Relaxed surfaces of CdI2Se3 (P-1)

Miller indices refer to the conventional cell with roughly a = 7.4 Å, b = 7.4 Å, c = 27.5 Å, alpha = 94.1°, beta = 86.5°, gamma = 120.6°. A slab's termination, or an adsorbate's site, needn't be the most stable one. Unless it was free, the lattice is the bulk crystal's, which may come from another functional.

A (001) slab (6 Cd, 12 I and 18 Se atoms), relaxed in r2SCAN with the first 20 atoms held:
36
Lattice="7.345 0 0 -3.7014 6.4552 0 0 0 38.9449" pbc="T T F"
Se 4.995 3.202 11.636
Se 2.366 6.184 12.105
Se 2.797 2.61 12.23
Se 0.154 5.619 12.689
Se -1.055 1.866 13.065
I 1.671 1.774 16.382
I -2.006 3.957 16.386
I 1.673 6.073 16.417
Cd 4.127 1.786 18.092
Cd 0.445 3.931 18.118
Cd -3.232 6.088 18.142
I -0.779 1.8 19.829
I 2.902 3.91 19.842
I -0.781 6.097 19.848
Se 1.805 5.869 23.096
Se 0.571 2.062 23.731
Se -2.064 5.017 23.867
Se 5.708 1.438 24.27
Se 3.072 4.393 24.406
Se 1.839 0.587 25.041
Se 5.548 2.899 7.217
Se 0.627 5.619 7.536
Se 1.705 2.183 8.037
Se -1.577 5.052 8.138
Se -0.488 1.594 8.658
Se 1.87 4.311 9.036
Se 2.624 0.498 11.2
I 4.42 0.38 28.301
I 0.741 2.55 28.308
I 4.413 4.679 28.319
Cd 6.874 0.386 30.017
Cd 3.192 2.537 30.034
Cd -0.491 4.691 30.044
I 1.971 0.391 31.752
I 5.641 2.527 31.754
I 1.959 4.695 31.753

A (001) slab (6 Cd, 12 I and 18 Se atoms), relaxed in r2SCAN:
36
Lattice="7.345 0 0 -3.7014 6.4552 0 0 0 40.1193" pbc="T T F"
Se 2.781 0.797 7.162
Se 5.17 3.457 7.816
Se 2.553 6.416 7.961
Se 2.967 2.815 8.346
Se 0.341 5.784 8.482
Se -0.907 1.987 9.133
I 1.668 1.773 12.378
I -2.012 3.959 12.384
I 1.667 6.071 12.399
Cd 4.125 1.782 14.084
Cd 0.442 3.935 14.109
Cd -3.24 6.087 14.134
I -0.783 1.798 15.82
I 2.896 3.911 15.834
I -0.784 6.098 15.841
Se 1.804 5.867 19.09
Se 0.572 2.061 19.715
Se -2.065 5.015 19.861
Se 5.709 1.44 20.258
Se 3.071 4.394 20.404
Se 1.84 0.588 21.029
I 4.428 0.358 24.278
I 0.747 2.544 24.285
I 4.427 4.657 24.299
Cd 6.883 0.368 25.985
Cd 3.201 2.52 26.01
Cd -0.481 4.673 26.035
I 1.977 0.384 27.721
I 5.655 2.496 27.735
I 1.975 4.683 27.741
Se 4.55 4.468 30.986
Se 3.302 0.671 31.637
Se 0.677 3.641 31.773
Se 1.09 0.039 32.158
Se -1.526 2.998 32.303
Se 0.862 5.658 32.957

A (11-2) slab (24 Cd, 48 I and 72 Se atoms), relaxed in r2SCAN with the first 87 atoms held:
144
Lattice="12.9106 0 0 1.6366 28.6353 0 0 0 31.8057" pbc="T T F"
Se 10.168 27.602 11.612
I 5.566 23.512 12.025
I 9.912 23.496 12.039
I 14.209 23.518 12.027
I 2.506 7.097 12.068
I 6.845 7.063 12.076
I 11.144 7.102 12.064
I 3.436 19.86 12.444
I 7.735 19.899 12.432
I 12.074 19.865 12.44
I 0.371 3.445 12.481
I 4.669 3.467 12.469
I 9.014 3.45 12.483
Se 3.259 11.801 12.812
Se 6.048 27.996 12.896
Se 7.288 15.923 13.064
Se 4.601 10.116 13.742
Se 6.737 11.104 13.734
Se 7.53 26.432 13.825
Se 8.627 14.193 13.915
Se 9.554 27.623 13.888
Se 10.739 15.238 13.974
Cd 9.908 21.248 14.018
Cd 1.3 21.298 14.025
Cd 5.599 21.274 14.024
Cd 6.841 4.828 14.059
Cd 2.543 4.852 14.06
Cd 11.144 4.877 14.065
Se 10.313 10.887 14.11
Se 12.424 11.933 14.169
Se 13.135 27.138 14.196
Se 1.404 15.021 14.35
Se 3.54 16.009 14.342
Se 2.248 28.329 14.258
Se 0.853 10.203 15.02
Se 3.729 26.765 15.188
Se 4.882 14.324 15.272
I 4.705 6.265 15.64
I 8.977 6.26 15.644
I 3.473 22.659 15.615
I 7.77 22.681 15.603
I 12.038 22.675 15.601
I 0.406 6.226 15.652
I 11.14 2.63 16.045
I 5.636 19.029 16.015
I 9.908 19.024 16.02
I 1.296 19.063 16.008
I 2.575 2.614 16.059
I 6.843 2.608 16.057
Se 9.731 10.965 16.388
Se 12.52 27.159 16.472
Se 13.76 15.086 16.639
Se 11.073 9.28 17.318
Se 13.209 10.268 17.31
Se 14.002 25.595 17.401
Se 2.189 13.356 17.491
Se 4.3 14.402 17.55
Se 3.115 26.787 17.464
Cd 0.402 3.991 17.635
Cd 4.705 4.041 17.641
Cd 9.014 4.015 17.636
Cd 3.469 20.412 17.594
Cd 12.07 20.437 17.6
Cd 7.772 20.461 17.6
Se 3.874 10.051 17.686
Se 5.985 11.096 17.745
Se 6.696 26.301 17.772
Se 8.72 27.492 17.834
Se 7.876 14.185 17.926
Se 10.012 15.173 17.918
Se 7.325 9.366 18.596
Se 11.354 13.488 18.847
Se 10.201 25.929 18.764
I 2.538 5.424 19.22
I 6.878 5.39 19.228
I 11.177 5.429 19.216
I 1.331 21.844 19.179
I 5.599 21.839 19.177
I 9.944 21.822 19.19
I 0.404 1.771 19.633
I 4.701 1.793 19.621
I 9.047 1.777 19.635
I 3.469 18.187 19.596
I 7.768 18.226 19.584
I 12.107 18.192 19.591
Se 3.292 10.128 19.964
Se 6.081 26.322 20.048
Se 1.418 17.369 7.595
Se 3.524 18.357 7.889
Se 4.858 16.47 8.268
I 1.644 21.604 8.549
I 7.261 4.933 8.649
I 2.953 5.015 8.629
I 11.557 4.985 8.633
I 10.26 21.338 8.631
I 5.962 21.407 8.598
Se 13.735 16.846 9.797
Se 2.173 14.95 10.226
Cd 5.041 5.518 10.444
Cd 3.736 21.925 10.415
Cd 8.046 21.965 10.422
Cd 12.34 21.968 10.438
Cd 0.728 5.509 10.452
Cd 9.345 5.513 10.46
Se 3.871 11.75 10.549
Se 4.287 15.946 10.488
Se 5.982 12.785 10.625
Se 6.677 27.952 10.635
Se 7.051 0.522 10.687
Se 7.877 15.87 10.791
Se 9.985 16.895 10.806
Se 7.299 11.032 11.452
Se 11.345 15.206 11.705
Se 7.313 14.258 20.208
Se 4.629 8.43 20.873
Se 6.751 9.428 20.872
Se 8.632 12.507 21.036
Se 7.568 24.766 20.977
Se 9.576 25.973 21.026
Se 10.743 13.542 21.111
Se 13.187 25.66 21.142
Cd 2.264 3.325 21.227
Cd 6.558 3.328 21.24
Cd 10.867 3.365 21.248
Se 10.332 9.35 21.176
Cd 5.256 19.77 21.198
Cd 9.552 19.78 21.215
Cd 13.865 19.801 21.213
Se 2.424 26.592 21.327
Se 12.444 10.348 21.443
Se 0.886 8.453 21.861
Se 3.723 24.744 22.004
I 4.346 3.953 23.031
I 11.634 20.288 23.036
I 7.331 20.387 23.004
I 12.961 3.678 23.112
I 8.642 3.882 23.064
I 3.039 20.213 23.055
Se 9.762 8.813 23.393
Se 12.593 25.371 23.403
Se 11.095 6.924 23.759
Se 13.871 23.509 23.995
Se 13.202 7.911 24.058
Se 3.084 24.474 24.238

A (1-22) slab (24 Cd, 48 I and 72 Se atoms), relaxed in r2SCAN with the first 87 atoms held:
144
Lattice="12.7444 0 0 0.0507 28.4362 0 0 0 32.9845" pbc="T T F"
I 1.815 9.095 11.935
I 10.327 9.132 11.943
I 6.058 9.133 11.967
Se 8.9 16.725 12.545
Se 10.784 0.424 12.556
Se 12.63 12.672 12.722
Se 12.753 18.687 12.842
Se 1.804 2.499 13.008
Se 3.738 14.634 13.019
I 2.312 22.227 13.622
I 6.58 22.225 13.597
I 10.824 22.264 13.629
I 3.919 5.979 13.848
I 8.184 5.979 13.817
I 12.426 6 13.858
Se 9.284 18.534 13.99
Se 11.129 2.085 14.176
Se 0.326 14.428 14.214
Se 3.707 18.126 14.289
Se 5.571 1.983 14.361
Se 7.494 14.004 14.486
Cd 4.435 24.146 14.496
Cd 0.191 24.195 14.49
Cd 8.68 24.172 14.496
Cd 1.792 7.944 14.716
Cd 6.036 7.894 14.722
Cd 10.291 7.917 14.716
Se 11.478 18.085 14.726
Se 0.605 1.67 14.851
Se 2.521 13.963 14.923
Se 7.792 1.568 15.036
Se 5.901 17.662 14.998
Se 9.687 13.555 15.222
I 2.309 26.11 15.364
I 6.546 26.089 15.354
I 10.788 26.111 15.395
I 8.148 9.825 15.583
I 3.915 9.863 15.591
I 12.391 9.864 15.615
Se 4.372 1.155 16.204
Se 2.489 17.455 16.193
Se 6.219 13.402 16.37
Se 6.341 19.418 16.49
Se 8.137 3.229 16.656
Se 10.071 15.365 16.667
I 0.169 22.956 17.245
I 4.412 22.994 17.277
I 8.645 22.957 17.269
I 1.772 6.709 17.465
I 6.015 6.731 17.506
I 10.252 6.71 17.496
Se 2.873 19.265 17.638
Se 4.718 2.816 17.824
Se 6.659 15.158 17.862
Se 10.04 18.857 17.937
Se 11.904 2.714 18.009
Se 1.083 14.735 18.134
Cd 2.269 24.903 18.144
Cd 6.524 24.926 18.138
Cd 10.768 24.876 18.144
Cd 3.88 8.648 18.364
Cd 12.37 8.625 18.37
Cd 8.125 8.674 18.364
Se 5.066 18.816 18.374
Se 6.938 2.401 18.499
Se 8.854 14.694 18.571
Se 12.234 18.392 18.646
Se 1.381 2.299 18.684
Se 3.276 14.286 18.87
I 0.134 26.82 19.002
I 4.377 26.841 19.043
I 8.642 26.841 19.012
I 1.737 10.556 19.231
I 10.248 10.593 19.238
I 5.98 10.595 19.263
Se 8.822 18.186 19.841
Se 10.705 1.885 19.852
Se 12.552 14.133 20.018
Se 12.674 20.148 20.138
Se 1.726 3.96 20.304
Se 3.66 16.095 20.315
I 2.234 23.688 20.917
I 6.502 23.687 20.893
I 10.746 23.725 20.925
I 3.84 7.44 21.144
I 8.106 7.44 21.112
I 12.348 7.461 21.154
Se 9.172 11.54 7.272
Se 11.136 12.013 8.465
Se 7.72 10.854 8.975
Se 10.582 14.079 9.446
I 4.215 22.127 9.471
I 8.446 22.164 9.46
I 12.676 21.887 9.574
I 10.246 5.81 9.695
I 6.01 5.863 9.676
I 1.754 5.676 9.787
Se 7.191 12.891 10.025
Se 12.001 1.27 10.739
Se 10.139 17.393 10.664
Se 1.145 13.323 10.85
Cd 2.094 23.27 10.91
Cd 10.646 23.349 10.926
Cd 6.387 23.425 10.934
Cd 3.882 7.066 11.146
Cd 8.155 7.14 11.133
Cd 12.387 7.054 11.148
Se 9.166 13.366 11.195
Se 1.46 0.829 11.405
Se 12.321 16.906 11.378
Se 3.342 12.838 11.562
I 0.231 25.367 11.661
I 4.485 25.449 11.771
I 8.753 25.457 11.752
Se 9.218 19.983 21.298
Se 5.205 3.062 21.549
Se 11.073 3.525 21.486
Se 0.239 15.915 21.481
Se 3.393 19.455 21.667
Cd 4.388 25.681 21.723
Cd 0.143 25.762 21.709
Cd 8.652 25.758 21.713
Cd 1.853 9.511 21.943
Cd 6.092 9.452 21.949
Cd 10.363 9.508 21.939
Se 11.415 19.497 22.01
Se 0.55 3.071 22.132
Se 2.421 15.428 22.196
Se 7.352 3.025 22.513
Se 5.367 19.932 22.838
I 6.518 27.01 23.141
I 10.776 27.147 23.071
I 2.283 26.997 23.174
Se 3.883 2.241 23.317
I 12.511 10.877 23.315
I 8.257 10.728 23.399
I 4.015 10.779 23.376
Se 1.977 18.741 23.414
Se 4.835 21.969 23.887
Se 7.248 4.871 23.954
Se 1.42 20.807 24.394
Se 3.798 4.092 24.752
Se 3.383 21.282 25.589
Se 5.936 4.046 25.711
